Relaxed crystal structures

Sc3TaO7 (Cmcm), relaxed in HSE06:
{"group": "Cmcm", "cell": {"a": 10.02, "b": 7.023, "c": 7.134}, "sites": [["Sc", "4a", 0, 0, 0], ["Sc", "8g", 0.2342, 0.275, 0.25], ["Ta", "4b", 0, 0.5, 0], ["O", "4c", 0, 0.4008, 0.25], ["O", "8g", 0.1345, 0.0212, 0.25], ["O", "16h", 0.133, 0.3006, 0.5405]]}

Pr3OsO7 (Cmcm), relaxed in HSE06:
{"group": "Cmcm", "cell": {"a": 11.014, "b": 7.528, "c": 7.592}, "sites": [["Pr", "4a", 0, 0, 0], ["Pr", "8g", 0.2236, 0.303, 0.25], ["Os", "4b", 0, 0.5, 0], ["O", "4c", 0, 0.4286, 0.25], ["O", "8g", 0.1317, 0.0253, 0.25], ["O", "16h", 0.1235, 0.3165, 0.5356]]}

La3TaO7 (Cmcm), relaxed in B3LYP:
{"group": "Cmcm", "cell": {"a": 11.23, "b": 7.728, "c": 7.851}, "sites": [["La", "4a", 0, 0, 0], ["La", "8g", 0.2298, 0.2889, 0.25], ["Ta", "4b", 0, 0.5, 0], ["O", "4c", 0, 0.4459, 0.25], ["O", "8g", 0.1311, 0.0198, 0.25], ["O", "16h", 0.1239, 0.3155, 0.5278]]}
